Relaxed structures: F-43m BN(100) on Fm-3m CaO(100)

8 cells of BN(100) on 5 of CaO(100), with [001] along [01-3]; the film is strained by +5.0% and +5.0% in the plane and −2.4% along its normal. The learned potential PET-MAD placed the film on the substrate, for up to three pairs of terminations. DFT then relaxed up to 6 Å on each side of the interface, with the rest of the substrate held and the rest of the film rigid, and the same atoms of each slab alone.

The interface (64 B, 40 Ca, 64 N and 40 O atoms), relaxed in r2SCAN+rVV10:
208
Lattice="3.3892 6.7783 0 -6.7783 3.3892 0 0 0 44.8" pbc="T T F"
Ca -1.694 1.692 6.507
O -3.39 3.386 6.538
O -0.001 3.386 6.538
Ca -5.083 5.081 6.507
Ca -1.694 5.081 6.507
Ca 1.696 5.081 6.507
O -3.39 6.775 6.538
O -0.001 6.775 6.538
O 3.389 6.775 6.538
Ca -1.694 8.47 6.507
O -1.695 1.694 8.883
Ca -6.778 3.388 8.873
Ca -3.389 3.388 8.873
Ca 0.001 3.388 8.873
O -5.085 5.084 8.883
O -1.695 5.084 8.883
O 1.694 5.084 8.883
Ca -3.389 6.777 8.873
Ca 0.001 6.777 8.873
O -1.695 8.473 8.883
O 0 0 11.265
Ca -1.695 1.695 11.265
O -3.389 3.389 11.265
O 0 3.389 11.265
Ca -5.084 5.084 11.265
Ca -1.695 5.084 11.265
Ca 1.695 5.084 11.265
O -3.389 6.778 11.265
O 0 6.778 11.265
Ca -1.695 8.473 11.265
Ca 0 0 13.662
O -1.695 1.695 13.662
Ca -3.389 3.389 13.662
Ca 0 3.389 13.662
O -5.084 5.084 13.662
O -1.695 5.084 13.662
O 1.695 5.084 13.662
Ca -3.389 6.778 13.662
Ca 0 6.778 13.662
O -1.695 8.473 13.662
O 0 0 16.058
Ca -1.695 1.695 16.058
O -3.389 3.389 16.058
O 0 3.389 16.058
Ca -5.084 5.084 16.058
Ca -1.695 5.084 16.058
Ca 1.695 5.084 16.058
O -3.389 6.778 16.058
O 0 6.778 16.058
Ca -1.695 8.473 16.058
Ca 0 0 18.455
O -1.695 1.695 18.455
Ca -3.389 3.389 18.455
Ca 0 3.389 18.455
O -5.084 5.084 18.455
O -1.695 5.084 18.455
O 1.695 5.084 18.455
Ca -3.389 6.778 18.455
Ca 0 6.778 18.455
O -1.695 8.473 18.455
O -3.357 3.265 20.831
Ca -5.097 5.063 20.824
Ca -1.72 5.103 20.769
O -3.443 6.818 20.843
O 3.355 6.751 20.794
Ca -1.77 8.474 20.845
Ca -1.625 1.68 20.854
O 0.038 3.429 20.88
Ca 1.711 5.135 20.857
O -0.005 6.851 20.911
O -1.725 5.03 22.918
O -4.993 4.784 22.971
Ca -3.191 3.355 23.172
Ca 0.082 3.712 23.311
Ca -0.337 6.798 23.312
O 1.523 5.599 23.523
Ca -3.566 6.329 23.529
O -1.369 1.991 23.622
O -2.015 8.152 23.568
Ca -6.634 3.439 23.691
B 1.218 5.7 24.94
B -0.955 2.244 24.971
B -2.227 7.808 24.96
B -4.111 4.159 25.492
N -1.985 6.463 25.517
N 0.651 6.931 25.539
N -3.693 2.904 25.594
N -1.076 3.577 25.566
N -0.279 1.203 25.681
N 1.433 4.507 25.66
N -4.455 5.419 25.669
N -2.837 8.824 25.72
B -0.648 6.649 26.425
B -2.305 3.291 26.497
B 0.17 4.085 26.48
B -3.163 5.929 26.494
B 1.853 7.459 26.488
B -4.073 8.352 26.546
B -5.857 4.997 26.555
B -1.603 9.207 26.569
N -1.986 1.993 27.386
N 0.591 2.857 27.422
N -5.364 3.713 27.428
N -2.75 4.584 27.374
N -0.288 5.385 27.37
N 2.279 6.246 27.423
N -3.645 7.099 27.424
N -1.077 7.948 27.386
B -0.693 2.435 28.285
B -4.07 4.141 28.29
B -1.518 4.984 28.267
B 1.003 5.825 28.271
B -4.918 6.672 28.29
B -2.366 7.517 28.288
B 0.16 8.367 28.271
B -3.241 10.061 28.302
N -0.262 1.167 29.164
N -3.651 2.861 29.164
N -1.109 3.709 29.164
N 1.433 4.556 29.164
N -4.498 5.403 29.164
N -1.956 6.25 29.164
N 0.586 7.098 29.164
N -2.804 8.792 29.164
B -2.38 3.285 30.045
B 0.162 4.132 30.045
B -5.769 4.98 30.045
B -3.227 5.827 30.045
B -0.685 6.674 30.045
B 1.857 7.521 30.045
B -4.074 8.369 30.045
B -1.533 9.216 30.045
N -1.956 2.014 30.926
N 0.586 2.861 30.926
N -5.346 3.709 30.926
N -2.804 4.556 30.926
N -0.262 5.403 30.926
N 2.28 6.25 30.926
N -3.651 7.098 30.926
N -1.109 7.945 30.926
B -0.685 2.438 31.807
B -4.074 4.132 31.807
B -1.533 4.98 31.807
B 1.009 5.827 31.807
B -4.922 6.674 31.807
B -2.38 7.521 31.807
B 0.162 8.369 31.807
B -3.227 10.063 31.807
N -0.262 1.167 32.688
N -3.651 2.861 32.688
N -1.109 3.709 32.688
N 1.433 4.556 32.688
N -4.498 5.403 32.688
N -1.956 6.25 32.688
N 0.586 7.098 32.688
N -2.804 8.792 32.688
B -2.38 3.285 33.569
B 0.162 4.132 33.569
B -5.769 4.98 33.569
B -3.227 5.827 33.569
B -0.685 6.674 33.569
B 1.857 7.521 33.569
B -4.074 8.369 33.569
B -1.533 9.216 33.569
N -1.956 2.014 34.449
N 0.586 2.861 34.449
N -5.346 3.709 34.449
N -2.804 4.556 34.449
N -0.262 5.403 34.449
N 2.28 6.25 34.449
N -3.651 7.098 34.449
N -1.109 7.945 34.449
B -0.685 2.438 35.317
B -4.075 4.133 35.317
B -1.532 4.981 35.318
B 1.009 5.827 35.317
B -4.921 6.675 35.318
B -2.38 7.522 35.317
B 0.162 8.37 35.318
B -3.227 10.064 35.318
N -0.269 1.188 36.201
N -3.658 2.882 36.201
N -1.102 3.688 36.202
N 1.426 4.577 36.201
N -4.491 5.383 36.202
N -1.963 6.271 36.201
N 0.592 7.077 36.202
N -2.797 8.772 36.202
B -2.381 3.285 37.095
B 0.162 4.132 37.095
B -5.77 4.98 37.095
B -3.228 5.827 37.095
B -0.686 6.675 37.095
B 1.856 7.521 37.095
B -4.075 8.369 37.095
B -1.533 9.216 37.095
N -2.002 1.998 37.971
N 0.635 2.877 37.969
N -5.391 3.693 37.971
N -2.755 4.572 37.969
N -0.307 5.387 37.971
N 2.329 6.266 37.969
N -3.696 7.082 37.971
N -1.06 7.961 37.969
B -1.532 4.981 38.312
B -4.921 6.675 38.312
B 0.163 8.37 38.312
B -3.226 10.065 38.312

The strained slab of F-43m BN(100) alone (64 B and 64 N atoms), relaxed in r2SCAN+rVV10:
128
Lattice="3.3892 6.7783 0 -6.7783 3.3892 0 0 0 26.88" pbc="T T F"
B -0.725 2.463 6.9
B -4.115 4.157 6.9
B 0.97 5.853 6.905
B -2.42 7.547 6.896
N -0.319 1.242 7.257
N -3.711 2.937 7.261
N -1.131 3.684 7.258
N 1.375 4.63 7.264
N -4.521 5.38 7.255
N -2.017 6.325 7.255
N 0.565 7.074 7.261
N -2.825 8.769 7.253
B -2.421 3.312 8.133
B 0.118 4.16 8.14
B -5.809 5.005 8.131
B -3.269 5.854 8.136
B -0.727 6.698 8.13
B 1.818 7.547 8.137
B -4.111 8.397 8.132
B -1.577 9.245 8.138
N -2.023 2.033 9.033
N 0.566 2.891 9.033
N -5.412 3.731 9.037
N -2.824 4.589 9.034
N -0.328 5.425 9.038
N 2.26 6.282 9.035
N -3.717 7.119 9.036
N -1.126 7.977 9.031
B -0.729 2.463 9.916
B -4.116 4.158 9.917
B -1.576 5.005 9.915
B 0.967 5.852 9.918
B -4.965 6.699 9.915
B -2.42 7.548 9.916
B 0.12 8.395 9.916
B -3.27 10.089 9.916
N -0.304 1.192 10.798
N -3.693 2.887 10.798
N -1.151 3.734 10.798
N 1.391 4.582 10.798
N -4.54 5.429 10.798
N -1.998 6.276 10.798
N 0.544 7.123 10.798
N -2.846 8.818 10.798
B -2.422 3.311 11.679
B 0.12 4.158 11.679
B -5.811 5.005 11.679
B -3.269 5.852 11.679
B -0.727 6.7 11.679
B 1.814 7.547 11.679
B -4.117 8.394 11.679
B -1.575 9.242 11.679
N -1.998 2.04 12.559
N 0.544 2.887 12.559
N -5.388 3.734 12.559
N -2.846 4.582 12.559
N -0.304 5.429 12.559
N 2.238 6.276 12.559
N -3.693 7.123 12.559
N -1.151 7.971 12.559
B -0.727 2.463 13.44
B -4.117 4.158 13.44
B -1.575 5.005 13.44
B 0.967 5.852 13.44
B -4.964 6.7 13.44
B -2.422 7.547 13.44
B 0.12 8.394 13.44
B -3.269 10.089 13.44
N -0.304 1.192 14.321
N -3.693 2.887 14.321
N -1.151 3.734 14.321
N 1.391 4.582 14.321
N -4.54 5.429 14.321
N -1.998 6.276 14.321
N 0.544 7.123 14.321
N -2.846 8.818 14.321
B -2.422 3.311 15.202
B 0.12 4.158 15.202
B -5.811 5.005 15.202
B -3.269 5.852 15.202
B -0.727 6.7 15.202
B 1.814 7.547 15.202
B -4.117 8.394 15.202
B -1.575 9.242 15.202
N -1.998 2.04 16.083
N 0.544 2.887 16.083
N -5.388 3.734 16.083
N -2.846 4.582 16.083
N -0.304 5.429 16.083
N 2.238 6.276 16.083
N -3.693 7.123 16.083
N -1.151 7.971 16.083
B -0.727 2.464 16.95
B -4.117 4.158 16.95
B -1.574 5.006 16.952
B 0.967 5.853 16.95
B -4.963 6.701 16.952
B -2.422 7.548 16.95
B 0.12 8.395 16.952
B -3.269 10.09 16.952
N -0.311 1.213 17.835
N -3.7 2.908 17.835
N -1.144 3.713 17.835
N 1.384 4.602 17.835
N -4.534 5.408 17.835
N -2.005 6.297 17.835
N 0.55 7.103 17.835
N -2.839 8.797 17.835
B -2.423 3.311 18.729
B 0.12 4.158 18.729
B -5.812 5.006 18.729
B -3.27 5.852 18.729
B -0.728 6.7 18.729
B 1.814 7.547 18.729
B -4.117 8.395 18.729
B -1.575 9.241 18.729
N -2.044 2.024 19.605
N 0.593 2.903 19.603
N -5.433 3.718 19.605
N -2.797 4.597 19.603
N -0.349 5.413 19.605
N 2.287 6.292 19.603
N -3.738 7.107 19.605
N -1.102 7.986 19.603
B -1.574 5.006 19.946
B -4.963 6.701 19.946
B 0.121 8.396 19.946
B -3.268 10.09 19.946

The interface (64 B, 40 Ca, 64 N and 40 O atoms), relaxed in r2SCAN+rVV10:
208
Lattice="3.3892 6.7783 0 -6.7783 3.3892 0 0 0 48" pbc="T T F"
Ca -1.694 1.692 7.356
O -3.39 3.386 7.387
O -0.001 3.386 7.387
Ca -5.083 5.081 7.356
Ca -1.694 5.081 7.356
Ca 1.696 5.081 7.356
O -3.39 6.775 7.387
O -0.001 6.775 7.387
O 3.389 6.775 7.387
Ca -1.694 8.47 7.356
O -1.695 1.694 9.732
Ca -6.778 3.388 9.722
Ca -3.389 3.388 9.722
Ca 0.001 3.388 9.722
O -5.085 5.084 9.732
O -1.695 5.084 9.732
O 1.694 5.084 9.732
Ca -3.389 6.777 9.722
Ca 0.001 6.777 9.722
O -1.695 8.473 9.732
O 0 0 12.114
Ca -1.695 1.695 12.114
O -3.389 3.389 12.114
O 0 3.389 12.114
Ca -5.084 5.084 12.114
Ca -1.695 5.084 12.114
Ca 1.695 5.084 12.114
O -3.389 6.778 12.114
O 0 6.778 12.114
Ca -1.695 8.473 12.114
Ca 0 0 14.51
O -1.695 1.695 14.51
Ca -3.389 3.389 14.51
Ca 0 3.389 14.51
O -5.084 5.084 14.51
O -1.695 5.084 14.51
O 1.695 5.084 14.51
Ca -3.389 6.778 14.51
Ca 0 6.778 14.51
O -1.695 8.473 14.51
O 0 0 16.907
Ca -1.695 1.695 16.907
O -3.389 3.389 16.907
O 0 3.389 16.907
Ca -5.084 5.084 16.907
Ca -1.695 5.084 16.907
Ca 1.695 5.084 16.907
O -3.389 6.778 16.907
O 0 6.778 16.907
Ca -1.695 8.473 16.907
Ca 0 0 19.303
O -1.695 1.695 19.303
Ca -3.389 3.389 19.303
Ca 0 3.389 19.303
O -5.084 5.084 19.303
O -1.695 5.084 19.303
O 1.695 5.084 19.303
Ca -3.389 6.778 19.303
Ca 0 6.778 19.303
O -1.695 8.473 19.303
Ca -1.698 1.695 21.686
O -6.774 3.388 21.702
O -3.385 3.398 21.708
O -0.007 3.391 21.707
Ca -5.079 5.091 21.686
Ca -1.695 5.087 21.701
Ca 1.694 5.076 21.688
O -3.38 6.779 21.706
O 0.002 6.771 21.703
Ca -1.683 8.471 21.688
O -1.693 1.677 23.997
O -5.093 5.1 24.001
O 1.707 5.063 24.004
O -1.663 8.49 24.007
Ca -3.38 10.157 24.033
Ca -3.395 3.403 24.09
Ca -0.02 3.384 24.078
O -1.704 5.091 24.074
Ca -3.373 6.797 24.089
Ca 0.016 6.766 24.088
N -1.043 2.645 26.613
N -4.453 4.334 26.603
N 0.63 6.086 26.621
N -2.784 7.765 26.621
B -2.012 2.338 27.517
B -0.086 2.983 27.529
B -5.414 4.042 27.524
B -3.487 4.682 27.507
B -0.355 5.731 27.5
B 1.603 6.38 27.529
B -3.754 7.427 27.522
B -1.806 8.081 27.514
N -1.901 0.971 28.323
N 0.642 1.82 28.337
N -5.304 2.67 28.325
N -2.756 3.507 28.316
N -0.211 4.367 28.321
N 2.318 5.205 28.335
N -3.619 6.054 28.327
N -1.077 6.903 28.313
B -0.633 1.383 29.225
B -4.022 3.069 29.22
B -1.497 3.959 29.209
B 1.057 4.768 29.224
B -4.884 5.655 29.227
B -2.333 6.458 29.217
B 0.199 7.348 29.212
B -3.188 9.042 29.226
N -0.219 0.128 30.104
N -3.606 1.815 30.101
N -1.065 2.675 30.104
N 1.474 3.519 30.109
N -4.453 4.362 30.103
N -1.913 5.207 30.1
N 0.625 6.057 30.1
N -2.763 7.747 30.103
B -2.338 2.246 30.983
B 0.204 3.093 30.983
B -5.727 3.941 30.983
B -3.185 4.788 30.983
B -0.643 5.635 30.983
B 1.899 6.483 30.983
B -4.032 7.33 30.983
B -1.491 8.177 30.983
N -1.914 0.975 31.864
N 0.628 1.823 31.864
N -5.303 2.67 31.864
N -2.761 3.517 31.864
N -0.219 4.364 31.864
N 2.322 5.212 31.864
N -3.609 6.059 31.864
N -1.067 6.906 31.864
B -0.643 1.399 32.745
B -4.032 3.094 32.745
B -1.491 3.941 32.745
B 1.051 4.788 32.745
B -4.88 5.635 32.745
B -2.338 6.483 32.745
B 0.204 7.33 32.745
B -3.185 9.025 32.745
N -0.22 0.128 33.626
N -3.609 1.823 33.626
N -1.067 2.67 33.626
N 1.475 3.517 33.626
N -4.456 4.364 33.626
N -1.914 5.212 33.626
N 0.628 6.059 33.626
N -2.761 7.754 33.626
B -2.338 2.246 34.507
B 0.204 3.093 34.507
B -5.727 3.941 34.507
B -3.185 4.788 34.507
B -0.643 5.635 34.507
B 1.899 6.483 34.507
B -4.032 7.33 34.507
B -1.491 8.177 34.507
N -1.914 0.975 35.388
N 0.628 1.823 35.388
N -5.303 2.67 35.388
N -2.761 3.517 35.388
N -0.219 4.364 35.388
N 2.322 5.212 35.388
N -3.609 6.059 35.388
N -1.067 6.906 35.388
B -0.643 1.399 36.269
B -4.032 3.094 36.269
B -1.491 3.941 36.269
B 1.051 4.788 36.269
B -4.88 5.635 36.269
B -2.338 6.483 36.269
B 0.204 7.33 36.269
B -3.185 9.025 36.269
N -1.067 2.669 37.145
N -4.456 4.364 37.145
N 0.628 6.059 37.145
N -2.761 7.753 37.145
N -0.22 0.127 37.155
N -3.61 1.822 37.155
N 1.474 3.516 37.155
N -1.915 5.211 37.155
B -2.311 2.254 38.019
B 0.177 3.084 38.018
B -5.7 3.949 38.019
B -3.213 4.779 38.018
B -0.616 5.643 38.019
B 1.871 6.474 38.018
B -4.005 7.338 38.019
B -1.518 8.168 38.018
N -1.914 0.975 38.917
N 0.627 1.823 38.917
N -5.303 2.67 38.917
N -2.762 3.518 38.917
N -0.22 4.364 38.917
N 2.322 5.212 38.917
N -3.609 6.059 38.917
N -1.067 6.907 38.917
B -0.544 1.099 39.712
B -3.933 2.793 39.712
B -1.591 4.242 39.717
B 1.15 4.488 39.712
B -4.98 5.937 39.717
B -2.239 6.182 39.712
B 0.104 7.632 39.717
B -3.286 9.326 39.717
N -0.218 0.131 40.628
N -3.607 1.826 40.628
N 1.477 3.52 40.628
N -1.912 5.215 40.628
